Relaxed structures: Fm-3m ZrN(100) on Pnma AlO2H(100)

6 cells of ZrN(100) on 5 of AlO2H(100), with [01-3] along [02-1]; the film is strained by +0.3% and −2.2% in the plane and +0.5% along its normal. The learned potential PET-MAD placed the film on the substrate, for up to three pairs of terminations. DFT then relaxed up to 6 Å on each side of the interface, with the rest of the substrate held and the rest of the film rigid, and the same atoms of each slab alone.

The strained slab of Fm-3m ZrN(100) alone (36 N and 36 Zr atoms), relaxed in r2SCAN+rVV10:
72
Lattice="-5.6681 4.3595 0 -2.834 -8.719 0 0 0 25.6" pbc="T T F"
N -3.215 -5.88 7.009
N -7.466 -4.427 7.009
N -4.632 -2.974 7.009
N -1.798 -1.521 7.009
N -6.049 -0.068 7.009
N -3.215 1.386 7.009
Zr -5.341 -5.154 7.18
Zr -2.507 -3.701 7.18
Zr -6.758 -2.247 7.18
Zr -3.924 -0.794 7.18
Zr -1.09 0.659 7.18
Zr -5.341 2.112 7.18
N -5.341 -5.154 9.337
N -2.507 -3.7 9.337
N -6.758 -2.247 9.337
N -3.924 -0.794 9.337
N -1.09 0.659 9.337
N -5.341 2.112 9.337
Zr -3.215 -5.88 9.389
Zr -7.466 -4.427 9.389
Zr -4.632 -2.974 9.389
Zr -1.798 -1.521 9.389
Zr -6.049 -0.068 9.389
Zr -3.215 1.386 9.389
N -3.215 -5.88 11.649
Zr -5.341 -5.154 11.649
N -7.466 -4.427 11.649
Zr -2.507 -3.7 11.649
N -4.632 -2.974 11.649
Zr -6.758 -2.247 11.649
N -1.798 -1.521 11.649
Zr -3.924 -0.794 11.649
N -6.049 -0.067 11.649
Zr -1.09 0.659 11.649
N -3.215 1.386 11.649
Zr -5.341 2.112 11.649
Zr -3.215 -5.88 13.951
N -5.341 -5.154 13.951
Zr -7.466 -4.427 13.951
N -2.507 -3.7 13.951
Zr -4.632 -2.974 13.951
N -6.758 -2.247 13.951
Zr -1.798 -1.521 13.951
N -3.924 -0.794 13.951
Zr -6.049 -0.067 13.951
N -1.09 0.659 13.951
Zr -3.215 1.386 13.951
N -5.341 2.112 13.951
Zr -5.342 -5.155 16.234
Zr -2.508 -3.701 16.234
Zr -6.759 -2.248 16.234
Zr -3.925 -0.795 16.234
Zr -1.091 0.658 16.234
Zr -5.342 2.111 16.234
N -3.215 -5.881 16.267
N -7.466 -4.428 16.267
N -4.632 -2.974 16.267
N -1.798 -1.521 16.267
N -6.049 -0.068 16.267
N -3.215 1.385 16.267
Zr -3.215 -5.879 18.427
Zr -7.466 -4.426 18.427
Zr -4.632 -2.973 18.427
Zr -1.798 -1.52 18.427
Zr -6.049 -0.067 18.427
Zr -3.215 1.386 18.427
N -5.339 -5.152 18.636
N -2.505 -3.699 18.636
N -6.756 -2.246 18.636
N -3.922 -0.793 18.636
N -1.088 0.66 18.636
N -5.339 2.114 18.636
